Relaxed structures from a DFT study of interstitial H near the interface of SiO2 on Si(001) under 1.5% biaxial compression

They can include metastable forms and reference structures, such as a clean host or a free molecule. Learned potentials proposed many of the starting structures, and made any amorphous part.

A periodic cell (H7O69Si133, charge +1), relaxed in r2SCAN:
209
Lattice="10.7253 0 0 0 10.7253 0 0.5164 0.1638 30.357" pbc="T T T"
O 2.765 8.085 0.125
O 8.183 2.683 0.23
Si 4.368 4.032 0.618
Si 1.616 7.002 0.584
Si 3.883 9.197 0.602
Si 1.273 1.326 0.718
Si 7.149 1.527 0.781
Si 9.291 3.75 0.813
Si 7.329 7.273 0.774
Si 9.007 8.965 0.776
Si 2.775 5.324 1.821
Si 2.807 0.073 1.961
Si 8.205 5.459 1.988
Si 0.107 8.101 1.995
Si 5.488 8.108 1.957
Si 5.611 2.737 2.082
Si 8.195 10.694 2.134
Si 10.761 2.614 2.194
Si 1.475 4.057 3.341
Si 4.147 6.667 3.265
Si 4.171 1.389 3.358
Si 6.895 4.12 3.431
Si 9.576 6.714 3.41
Si 6.736 9.44 3.44
Si 1.455 9.462 3.361
Si 9.494 1.275 3.56
Si 2.824 2.734 4.728
Si 2.821 8.056 4.66
Si 8.162 8.072 4.732
Si 5.456 0.069 4.808
Si 8.179 2.727 4.813
Si 0.175 5.382 4.776
Si 5.476 5.412 4.751
Si 0.167 10.714 4.86
Si 1.499 1.4 6.146
Si 4.158 4.063 6.136
Si 6.827 6.747 6.127
Si 1.506 6.753 6.114
Si 4.118 9.4 6.109
Si 6.82 1.401 6.169
Si 9.552 4.051 6.155
Si 9.497 9.383 6.163
Si 8.176 0.045 7.519
Si 0.155 2.72 7.536
Si 5.495 2.736 7.534
Si 2.829 5.42 7.509
Si 8.182 5.398 7.487
Si 0.141 8.058 7.507
Si 5.487 8.097 7.497
Si 2.815 10.763 7.499
Si 4.159 1.375 8.878
Si 9.528 1.378 8.904
Si 1.497 4.073 8.892
Si 6.867 4.066 8.892
Si 9.521 6.722 8.874
Si 4.161 6.766 8.897
Si 1.46 9.438 8.869
Si 6.825 9.431 8.885
Si 5.53 5.421 10.24
Si 8.179 8.076 10.229
Si 2.84 2.722 10.254
Si 8.207 2.733 10.291
Si 10.858 5.394 10.252
Si 2.812 8.138 10.254
Si 5.489 10.777 10.264
Si 10.858 10.754 10.274
Si 1.505 1.375 11.621
Si 6.841 1.373 11.635
Si 4.192 4.085 11.602
Si 6.86 6.747 11.632
Si 1.43 6.803 11.587
Si 9.481 9.418 11.624
Si 9.567 4.065 11.68
Si 4.148 9.47 11.667
Si 2.848 5.498 12.88
Si 10.933 2.693 13.02
Si 5.544 2.774 13.019
Si 8.207 5.421 13.024
Si 5.519 8.109 12.978
Si 10.792 8.08 13.012
Si 8.139 10.726 13.017
Si 2.812 0.091 13.075
Si 9.526 1.334 14.322
Si 1.598 4.126 14.283
Si 4.184 6.777 14.328
Si 6.906 4.089 14.43
Si 1.432 9.396 14.356
Si 6.802 9.387 14.437
Si 4.236 1.412 14.455
Si 9.479 6.753 14.459
Si 3.625 3.484 15.314
Si 8.25 2.672 15.742
Si 5.37 5.304 15.723
Si 10.915 5.36 15.67
Si 2.795 8.075 15.692
Si 10.846 10.731 15.734
Si 5.498 10.753 15.848
Si 8.046 8 15.885
O 1.187 1.068 16.461
Si 9.958 3.693 16.963
Si 1.68 6.507 17.013
Si 7.106 1.166 17.132
Si 3.916 9.534 17.098
Si 9.245 9.62 17.155
Si 6.569 6.806 17.408
O 2.825 5.435 17.506
Si 0.862 2.168 17.62
O 8.184 10.771 17.649
H 2.974 10.466 17.773
O 2.289 2.887 18.016
O 4.734 3.893 18.322
H 9.515 4.19 18.273
O 0.971 7.095 18.349
O 6.474 1.91 18.44
Si 3.142 4.201 18.514
O 9.786 8.9 18.521
Si 5.166 8.313 18.607
O 10.918 1.308 18.823
Si 6.018 3.29 19.137
O 9.282 6.33 19.083
O 7.282 4.306 19.159
Si 10.376 7.528 19.164
Si 7.727 5.876 19.334
O 5.872 9.495 19.526
O 4.444 7.302 19.697
H 2.81 4.58 19.876
Si 10.609 1.132 20.397
O 5.494 3.05 20.625
O 9.018 0.992 20.719
O 10.844 7.847 20.671
O 7.544 6.205 20.925
O 0.608 10.491 20.897
O 4.512 0.659 20.988
Si 5.471 10.087 20.997
O 0.444 2.446 21.116
Si 4.305 7.396 21.325
O 3.018 2.702 21.514
Si 4.526 2.168 21.575
Si 10.736 9.161 21.612
O 2.805 6.964 21.716
O 6.816 10.538 21.74
O 4.66 8.914 21.765
O 1.347 4.725 21.92
O 9.153 9.38 21.885
Si 8.384 10.8 21.91
Si 1.548 3.111 22.072
O 5.303 6.4 22.096
Si 6.822 5.935 22.364
Si 2.184 5.854 22.715
O 6.868 4.373 22.801
O 0.802 8.946 22.991
O 5.158 2.323 23.054
O 8.643 0.792 23.324
O 3.387 5.054 23.435
O 1.282 2.562 23.559
O 7.435 6.801 23.588
Si 6.142 3.354 23.842
O 1.326 6.55 23.882
Si 0.583 7.939 24.238
H 1.758 2.946 24.303
O 9.752 7.617 24.38
O 7.196 2.486 24.686
Si 8.017 1.101 24.776
O 5.307 4.222 24.92
Si 8.358 7.044 24.903
Si 3.877 4.958 24.964
O 7.048 10.597 25.217
O 4.008 6.42 25.619
O 1.14 8.592 25.581
O 2.739 4.041 25.664
O 8.568 5.649 25.712
O 9.238 1.303 25.808
O 7.754 8.142 25.93
O 5.262 8.732 26.062
Si 6.746 9.371 26.233
H 2.755 10.454 26.151
O 0.735 2.621 26.535
Si 4.396 7.53 26.733
Si 2.017 9.325 26.724
Si 9.961 2.16 26.965
Si 2.027 3.464 26.992
O 9.117 3.513 27.249
Si 8.809 5.103 27.22
O 3.052 8.21 27.316
O 3.074 2.481 27.723
O 5.182 4.099 27.73
O 6.89 9.959 27.743
O 10.059 5.923 27.882
O 5.236 6.766 27.892
O 1.031 9.859 27.883
O 5.395 1.405 28.011
O 1.68 4.707 27.954
O 7.477 5.364 28.087
O 10.088 1.188 28.253
Si 4.542 2.733 28.342
Si 5.907 5.391 28.417
Si 6.113 0.18 28.801
Si 0.563 5.465 28.841
Si 10.813 10.63 28.932
O 1.298 6.682 29.606
O 9.741 9.585 29.555
O 5.012 10.017 29.591
H 7.577 7.201 29.696
O 7.135 0.849 29.848
O 4.438 2.991 29.939
O 10.697 4.411 29.904
O 5.698 5.279 30.029
H 2.297 2.475 30.118
O 0.936 0.385 30.218

A periodic cell (H7O69Si133, charge +1), relaxed in r2SCAN:
209
Lattice="10.7253 0 0 0 10.7253 0 0.5164 0.1638 30.357" pbc="T T T"
O 2.775 8.059 0.139
O 8.188 2.664 0.227
Si 4.352 4.024 0.611
Si 1.626 6.976 0.596
Si 3.887 9.176 0.614
Si 1.269 1.29 0.713
Si 7.143 1.516 0.775
Si 9.303 3.725 0.807
Si 7.328 7.25 0.775
Si 8.996 8.951 0.773
Si 2.776 5.304 1.842
Si 2.802 0.046 1.967
Si 8.21 5.433 1.982
Si 0.101 8.078 1.987
Si 5.49 8.083 1.964
Si 5.599 2.72 2.07
Si 8.181 10.675 2.133
Si 10.761 2.581 2.192
Si 1.472 4.021 3.348
Si 4.153 6.644 3.278
Si 4.17 1.363 3.358
Si 6.894 4.095 3.423
Si 9.577 6.687 3.409
Si 1.451 9.429 3.362
Si 6.735 9.413 3.448
Si 9.489 1.247 3.558
Si 2.82 2.695 4.735
Si 2.818 8.026 4.667
Si 8.162 8.04 4.735
Si 5.451 0.04 4.814
Si 8.173 2.697 4.81
Si 0.171 5.35 4.78
Si 5.482 5.384 4.756
Si 0.161 10.681 4.857
Si 4.157 4.031 6.129
Si 1.508 6.716 6.12
Si 6.833 6.716 6.14
Si 4.116 9.366 6.12
Si 1.493 1.354 6.153
Si 6.818 1.37 6.173
Si 9.546 4.014 6.16
Si 9.497 9.35 6.165
Si 0.149 2.676 7.54
Si 5.487 2.708 7.53
Si 2.833 5.377 7.513
Si 8.183 5.36 7.504
Si 0.14 8.022 7.508
Si 5.486 8.061 7.509
Si 2.806 10.715 7.516
Si 8.175 10.734 7.521
Si 4.147 1.349 8.873
Si 9.519 1.339 8.915
Si 1.498 4.025 8.892
Si 6.85 4.032 8.902
Si 4.168 6.714 8.908
Si 9.536 6.683 8.884
Si 1.459 9.377 8.893
Si 6.822 9.406 8.893
Si 8.177 8.032 10.221
Si 2.84 2.688 10.27
Si 8.179 2.691 10.292
Si 10.879 5.347 10.262
Si 5.521 5.374 10.279
Si 2.811 8.056 10.278
Si 10.859 10.713 10.28
Si 5.481 10.768 10.256
Si 1.505 1.334 11.63
Si 1.491 6.675 11.649
Si 6.872 6.712 11.647
Si 4.15 9.435 11.632
Si 9.486 9.358 11.614
Si 6.791 1.379 11.664
Si 4.189 4.027 11.657
Si 9.548 4.028 11.658
Si 10.896 2.659 12.994
Si 2.884 5.371 13.04
Si 8.216 5.374 13.041
Si 10.805 7.982 12.97
Si 5.519 8.098 12.954
Si 8.098 10.679 12.953
Si 5.503 2.746 13.115
Si 2.824 10.751 13.058
Si 9.463 1.292 14.233
Si 1.44 9.3 14.283
Si 1.522 3.999 14.379
Si 4.245 6.788 14.367
Si 6.801 9.38 14.42
Si 4.184 1.345 14.493
Si 6.892 4.105 14.49
Si 9.52 6.703 14.469
Si 10.778 10.625 15.557
Si 8.251 2.633 15.71
Si 2.802 8.06 15.69
Si 3.071 2.932 15.809
Si 10.939 5.345 15.754
Si 5.75 5.707 15.82
Si 8.176 8.089 15.82
Si 5.511 10.726 15.864
O 1.093 0.994 16.26
Si 9.915 3.671 16.98
Si 4.216 4.563 16.997
Si 7.163 1.128 17.129
Si 1.783 6.476 17.064
Si 3.922 9.512 17.098
Si 9.333 9.623 17.101
Si 0.694 1.994 17.46
Si 6.829 7.076 17.47
O 2.334 2.501 17.561
O 2.964 5.455 17.587
O 8.255 10.742 17.639
H 2.985 10.456 17.768
H 2.696 3 18.313
O 4.866 3.85 18.315
H 9.53 4.018 18.354
O 1.128 7.089 18.416
O 9.901 8.868 18.438
O 6.654 1.929 18.455
Si 5.271 8.435 18.62
O 10.918 1.16 18.733
Si 6.196 3.335 19.097
O 7.409 4.407 19.074
O 9.451 6.317 19.148
Si 10.509 7.551 19.171
Si 7.867 5.957 19.344
O 5.888 9.7 19.486
O 4.653 7.396 19.742
Si 10.682 1.223 20.343
O 5.742 3.11 20.608
O 10.921 7.971 20.67
O 9.114 1.189 20.758
O 0.626 2.608 20.794
O 7.611 6.24 20.931
O 0.669 10.622 20.934
O 4.503 0.812 20.953
Si 5.505 10.271 20.965
O 3.165 3.021 21.171
Si 4.44 7.536 21.356
Si 4.601 2.35 21.459
Si 10.758 9.283 21.601
O 1.426 4.912 21.729
O 2.922 7.137 21.715
O 6.854 10.775 21.669
Si 1.687 3.306 21.792
O 4.77 9.07 21.763
O 9.162 9.515 21.791
Si 8.426 0.228 21.889
O 5.407 6.555 22.184
Si 6.912 6.014 22.388
Si 2.227 5.997 22.625
O 6.903 4.456 22.84
O 5.069 2.503 22.996
O 0.765 9.082 23.007
O 1.463 2.645 23.24
O 8.662 0.854 23.347
O 3.371 5.153 23.394
O 7.608 6.864 23.573
Si 6.107 3.442 23.833
O 1.294 6.647 23.759
H 1.867 3.022 24.03
Si 0.638 8.043 24.235
O 9.83 7.754 24.553
O 7.102 2.491 24.661
Si 7.963 1.13 24.776
O 5.281 4.32 24.91
Si 3.829 5.017 24.934
Si 8.429 7.103 24.95
O 7.015 10.598 25.184
O 1.355 8.666 25.511
O 2.7 4.045 25.581
O 3.908 6.454 25.646
O 8.623 5.69 25.731
O 9.152 1.34 25.841
O 7.729 8.155 25.957
O 5.238 8.73 26.042
Si 6.714 9.384 26.221
H 2.824 10.553 26.316
O 0.711 2.597 26.465
Si 4.375 7.545 26.75
Si 2.074 9.379 26.769
Si 1.994 3.464 26.915
Si 9.946 2.173 26.965
Si 8.818 5.132 27.243
O 9.146 3.547 27.269
O 3.079 8.258 27.397
O 3.048 2.507 27.671
O 5.171 4.095 27.716
O 6.854 9.984 27.724
O 1.623 4.707 27.871
O 10.034 5.96 27.948
O 5.234 6.761 27.878
O 0.968 9.83 27.852
O 5.343 1.402 28.017
O 7.462 5.363 28.075
O 10.097 1.201 28.251
Si 4.503 2.742 28.325
Si 5.894 5.384 28.408
Si 6.084 0.188 28.801
Si 0.565 5.448 28.841
Si 10.792 10.622 28.924
O 1.341 6.637 29.607
O 9.71 9.593 29.554
O 5.01 10.007 29.604
H 7.568 7.182 29.698
O 7.121 0.861 29.83
O 4.388 3.007 29.92
O 10.726 4.374 29.9
O 5.683 5.269 30.02
H 2.288 2.437 30.11
O 0.944 0.347 30.201

A periodic cell (H7O69Si133, charge +1), relaxed in r2SCAN:
209
Lattice="10.7253 0 0 0 10.7253 0 0.5164 0.1638 30.357" pbc="T T T"
O 2.774 8.072 0.128
O 8.191 2.674 0.227
Si 4.358 4.033 0.612
Si 1.623 6.99 0.587
Si 3.888 9.187 0.604
Si 1.272 1.315 0.72
Si 7.147 1.527 0.777
Si 9.303 3.741 0.805
Si 7.33 7.265 0.773
Si 9.002 8.962 0.768
Si 2.776 5.316 1.835
Si 2.806 0.059 1.962
Si 8.211 5.447 1.981
Si 0.103 8.09 1.986
Si 5.49 8.097 1.96
Si 5.604 2.732 2.074
Si 8.187 10.685 2.131
Si 0.037 2.603 2.196
Si 4.152 6.657 3.273
Si 4.171 1.376 3.359
Si 1.475 4.04 3.35
Si 6.897 4.109 3.425
Si 9.578 6.701 3.409
Si 1.454 9.443 3.359
Si 6.737 9.426 3.445
Si 9.491 1.261 3.557
Si 2.82 2.709 4.736
Si 2.818 8.039 4.665
Si 8.162 8.054 4.736
Si 5.453 0.053 4.814
Si 8.174 2.709 4.811
Si 0.171 5.365 4.784
Si 5.481 5.397 4.755
Si 0.162 10.694 4.855
Si 4.157 4.045 6.132
Si 1.509 6.732 6.123
Si 6.832 6.729 6.139
Si 4.116 9.378 6.118
Si 1.493 1.367 6.152
Si 6.818 1.383 6.175
Si 9.547 4.026 6.161
Si 9.496 9.364 6.165
Si 0.147 2.686 7.541
Si 5.486 2.72 7.533
Si 2.833 5.393 7.517
Si 8.181 5.371 7.503
Si 0.139 8.036 7.511
Si 5.484 8.074 7.509
Si 2.806 10.728 7.515
Si 8.174 10.748 7.524
Si 4.145 1.361 8.876
Si 9.515 1.352 8.922
Si 1.496 4.035 8.889
Si 6.85 4.044 8.905
Si 4.167 6.732 8.915
Si 9.532 6.694 8.883
Si 1.457 9.394 8.894
Si 6.817 9.419 8.893
Si 8.171 8.044 10.219
Si 5.478 0.054 10.261
Si 2.835 2.7 10.269
Si 8.174 2.701 10.302
Si 5.523 5.388 10.281
Si 10.873 5.354 10.258
Si 2.808 8.078 10.283
Si 10.858 10.726 10.287
Si 1.5 1.351 11.637
Si 1.486 6.683 11.637
Si 9.48 9.367 11.614
Si 4.141 9.46 11.648
Si 6.783 1.386 11.675
Si 4.189 4.037 11.651
Si 9.548 4.038 11.665
Si 6.874 6.726 11.653
Si 10.895 2.674 13.007
Si 2.875 5.38 13.025
Si 10.795 7.977 12.961
Si 5.517 8.115 12.955
Si 8.099 10.688 12.961
Si 5.484 2.749 13.12
Si 8.22 5.387 13.051
Si 2.823 10.789 13.079
Si 9.461 1.301 14.246
Si 1.41 9.321 14.256
Si 1.551 4.006 14.378
Si 4.238 6.789 14.352
Si 6.796 9.388 14.428
Si 4.148 1.411 14.539
Si 6.886 4.106 14.478
Si 9.525 6.713 14.491
Si 2.802 8.099 15.648
Si 10.751 10.608 15.574
Si 8.242 2.646 15.711
Si 10.927 5.297 15.756
Si 5.746 5.708 15.804
Si 8.156 8.085 15.842
Si 5.502 10.755 15.847
Si 2.974 2.929 15.942
O 1.102 0.901 16.291
Si 9.939 3.602 16.991
Si 4.272 4.506 16.994
Si 1.711 6.563 17
Si 7.149 1.142 17.126
Si 3.925 9.531 17.078
Si 9.302 9.625 17.119
Si 0.808 1.986 17.463
O 2.309 2.633 17.473
Si 6.834 7.025 17.486
O 3.057 5.618 17.717
O 8.234 10.755 17.652
H 3 10.443 17.802
H 9.547 4 18.349
O 6.615 1.945 18.442
O 4.953 3.999 18.37
O 1.133 7.142 18.396
H 3.385 6.043 18.545
O 9.874 8.879 18.465
Si 5.252 8.399 18.575
O 11.013 1.172 18.757
Si 6.217 3.339 19.144
O 9.48 6.31 19.145
O 7.473 4.364 19.184
Si 10.505 7.569 19.184
Si 7.906 5.928 19.378
O 5.876 9.617 19.488
O 4.501 7.351 19.649
Si 10.705 1.183 20.346
O 5.709 3.065 20.626
O 9.118 1.091 20.706
O 10.949 7.953 20.679
O 0.571 2.56 20.904
O 4.526 0.744 20.992
O 7.671 6.264 20.96
Si 5.511 10.195 20.97
O 0.698 10.589 20.958
O 3.146 2.927 21.282
Si 4.388 7.465 21.297
Si 4.598 2.284 21.499
Si 10.797 9.255 21.634
O 2.883 7.068 21.691
O 4.758 8.977 21.731
O 6.876 10.658 21.663
O 1.422 4.85 21.772
O 9.204 9.469 21.845
Si 8.443 0.171 21.875
Si 1.664 3.238 21.868
O 5.378 6.444 22.036
Si 6.89 5.985 22.368
Si 2.227 5.939 22.65
O 6.916 4.428 22.815
O 5.119 2.442 23.022
O 0.816 9.029 23.035
O 8.658 0.861 23.309
O 1.427 2.626 23.338
O 3.404 5.128 23.399
O 7.453 6.858 23.607
Si 6.14 3.418 23.832
O 1.325 6.596 23.801
H 1.876 2.995 24.107
Si 0.603 7.972 24.239
O 9.774 7.652 24.39
O 7.157 2.504 24.674
Si 8.001 1.131 24.757
O 5.315 4.303 24.905
Si 3.867 5.005 24.939
Si 8.381 7.082 24.922
O 7.048 10.608 25.18
O 2.736 4.052 25.604
O 3.959 6.456 25.623
O 1.186 8.56 25.599
O 8.586 5.681 25.72
O 9.21 1.327 25.804
O 7.782 8.178 25.949
O 5.279 8.733 26.034
H 2.738 10.48 26.149
Si 6.751 9.395 26.217
O 0.731 2.619 26.474
Si 4.403 7.552 26.732
Si 2.03 9.339 26.737
Si 9.964 2.174 26.947
Si 2.017 3.474 26.932
O 9.139 3.535 27.243
Si 8.814 5.122 27.227
O 3.09 8.26 27.347
O 3.06 2.503 27.684
O 5.175 4.104 27.717
O 6.878 9.993 27.722
O 1.651 4.717 27.89
O 10.046 5.946 27.911
O 5.248 6.771 27.874
O 1.023 9.858 27.882
O 5.362 1.409 28.013
O 7.472 5.357 28.083
O 10.103 1.201 28.234
Si 4.519 2.745 28.329
Si 5.902 5.391 28.41
Si 6.1 0.193 28.798
Si 0.567 5.458 28.832
Si 10.806 10.637 28.928
O 9.727 9.597 29.547
O 1.327 6.658 29.6
O 5.02 10.01 29.593
H 7.569 7.196 29.695
O 7.128 0.866 29.834
O 4.408 3.007 29.924
O 10.717 4.39 29.892
O 5.685 5.281 30.02
H 2.295 2.459 30.114
O 0.926 0.382 30.218

A periodic cell (H7O69Si133, net moment 1 μB), relaxed in r2SCAN:
209
Lattice="10.7253 0 0 0 10.7253 0 0.5164 0.1638 30.357" pbc="T T T"
O 2.778 8.067 0.133
O 8.19 2.674 0.219
Si 4.364 4.017 0.618
Si 1.631 6.982 0.594
Si 3.882 9.184 0.625
Si 1.279 1.298 0.714
Si 7.153 1.523 0.776
Si 9.305 3.736 0.803
Si 7.338 7.261 0.774
Si 9.01 8.957 0.776
Si 2.789 5.312 1.833
Si 2.808 0.056 1.974
Si 8.22 5.444 1.98
Si 0.115 8.088 1.989
Si 5.5 8.096 1.96
Si 5.616 2.724 2.076
Si 8.2 10.687 2.13
Si 0.045 2.596 2.183
Si 1.485 4.035 3.338
Si 4.166 6.655 3.272
Si 4.186 1.371 3.356
Si 6.91 4.106 3.424
Si 9.591 6.697 3.404
Si 1.463 9.441 3.368
Si 6.75 9.427 3.44
Si 9.507 1.262 3.556
Si 2.841 2.715 4.719
Si 2.839 8.041 4.666
Si 8.181 8.058 4.725
Si 5.473 0.055 4.809
Si 8.195 2.714 4.81
Si 0.191 5.366 4.773
Si 5.5 5.401 4.752
Si 0.182 10.703 4.859
Si 1.528 1.382 6.143
Si 4.174 4.045 6.12
Si 1.527 6.731 6.115
Si 6.857 6.736 6.129
Si 4.142 9.383 6.116
Si 6.84 1.385 6.168
Si 9.572 4.034 6.155
Si 9.515 9.366 6.155
Si 0.19 2.705 7.529
Si 5.509 2.727 7.52
Si 2.855 5.395 7.504
Si 8.212 5.387 7.494
Si 0.162 8.044 7.499
Si 5.519 8.084 7.502
Si 2.843 10.748 7.506
Si 8.201 10.751 7.513
Si 4.189 1.368 8.881
Si 9.562 1.359 8.884
Si 1.525 4.056 8.899
Si 6.876 4.055 8.878
Si 4.196 6.734 8.886
Si 9.559 6.711 8.881
Si 1.487 9.414 8.862
Si 6.855 9.423 8.894
Si 8.226 2.714 10.243
Si 2.844 8.098 10.231
Si 8.211 8.059 10.236
Si 5.536 0.064 10.268
Si 2.874 2.713 10.265
Si 0.18 5.393 10.266
Si 5.554 5.401 10.255
Si 10.89 10.737 10.261
Si 1.53 1.352 11.612
Si 6.894 1.398 11.644
Si 4.236 4.056 11.635
Si 9.556 4.054 11.63
Si 6.892 6.731 11.645
Si 1.521 6.76 11.619
Si 4.182 9.441 11.613
Si 9.532 9.393 11.623
Si 10.91 2.691 12.95
Si 5.593 2.762 13.048
Si 2.916 5.446 12.962
Si 8.226 5.384 13.037
Si 5.543 8.115 12.96
Si 10.856 8.05 13
Si 8.189 10.721 12.997
Si 2.857 10.757 13.024
Si 1.555 4.073 14.237
Si 9.564 1.338 14.303
Si 1.481 9.378 14.349
Si 4.26 1.374 14.361
Si 9.542 6.722 14.438
Si 4.258 6.796 14.365
Si 6.836 9.405 14.415
Si 6.912 4.106 14.5
Si 3.047 2.912 15.534
Si 8.308 2.672 15.745
Si 10.971 5.346 15.675
Si 2.838 8.076 15.713
Si 10.876 10.714 15.709
Si 5.643 5.602 15.842
Si 8.171 8.06 15.811
Si 5.524 10.776 15.818
O 1.164 0.955 16.6
Si 10.024 3.686 16.967
Si 4.061 4.392 16.991
Si 1.774 6.46 17.031
Si 7.173 1.143 17.116
Si 3.981 9.546 17.094
Si 9.32 9.61 17.094
Si 6.795 7.006 17.436
O 2.906 5.404 17.567
O 8.193 10.685 17.606
Si 0.766 2.051 17.738
H 3.059 10.477 17.796
O 4.864 3.785 18.263
H 9.551 4.178 18.266
O 2.175 2.482 18.42
O 1.08 7.061 18.375
O 9.863 8.852 18.444
O 6.663 1.886 18.48
Si 5.292 8.409 18.611
O 10.527 1.27 18.803
Si 6.152 3.29 19.088
O 7.376 4.356 19.131
Si 10.472 7.521 19.144
O 9.405 6.3 19.158
H 2.284 2.732 19.344
Si 7.825 5.917 19.328
O 5.91 9.619 19.567
O 4.599 7.36 19.692
Si 10.454 1.201 20.405
O 5.616 3.085 20.586
O 10.895 7.923 20.651
O 8.909 1.117 20.891
O 7.562 6.243 20.916
O 0.507 10.591 20.901
O 4.468 0.755 20.965
O 0.442 2.526 20.981
Si 5.429 10.184 21.015
O 3.023 2.896 21.22
Si 4.348 7.465 21.296
Si 4.512 2.297 21.449
O 2.844 6.997 21.637
Si 10.678 9.227 21.573
O 4.591 9.005 21.743
O 1.322 4.806 21.85
O 9.076 9.39 21.807
Si 1.568 3.198 21.912
O 6.73 10.609 21.861
Si 8.312 10.806 21.99
O 5.341 6.528 22.151
Si 6.848 5.998 22.354
Si 2.178 5.926 22.639
O 6.845 4.435 22.799
O 5.002 2.481 22.983
O 0.725 9.054 22.971
O 1.434 2.557 23.38
O 3.351 5.114 23.402
O 8.647 0.661 23.452
O 7.52 6.832 23.574
Si 6.068 3.41 23.789
O 1.306 6.642 23.784
H 1.877 2.966 24.132
Si 0.596 8.029 24.206
O 9.783 7.711 24.482
O 7.098 2.463 24.582
Si 7.922 1.098 24.817
O 5.269 4.273 24.904
Si 3.823 4.98 24.934
Si 8.382 7.089 24.919
O 6.924 10.628 25.277
O 1.258 8.676 25.504
O 2.693 4.018 25.597
O 3.912 6.416 25.649
O 8.601 5.692 25.725
O 9.099 1.357 25.889
O 7.711 8.163 25.93
O 5.209 8.706 26.081
Si 6.682 9.364 26.258
H 2.817 10.509 26.266
O 0.694 2.597 26.501
Si 2.034 9.365 26.738
Si 4.335 7.516 26.76
Si 1.987 3.457 26.937
Si 9.92 2.185 26.994
Si 8.807 5.153 27.24
O 9.13 3.567 27.29
O 3.013 8.219 27.364
O 3.048 2.503 27.691
O 5.181 4.085 27.72
O 0.965 9.867 27.837
O 6.845 9.931 27.773
O 1.627 4.715 27.876
O 10.035 5.976 27.935
O 5.181 6.747 27.909
O 5.355 1.394 28.01
O 7.45 5.402 28.066
O 10.077 1.215 28.28
Si 4.513 2.732 28.33
Si 5.886 5.383 28.416
Si 6.083 0.182 28.815
Si 0.562 5.462 28.836
Si 10.793 10.634 28.929
O 1.336 6.65 29.605
O 9.724 9.59 29.553
O 4.986 10.032 29.616
H 7.581 7.193 29.696
O 7.122 0.864 29.834
O 4.409 2.995 29.925
O 10.717 4.385 29.887
O 5.7 5.258 30.026
H 2.3 2.441 30.106
O 0.955 0.355 30.2
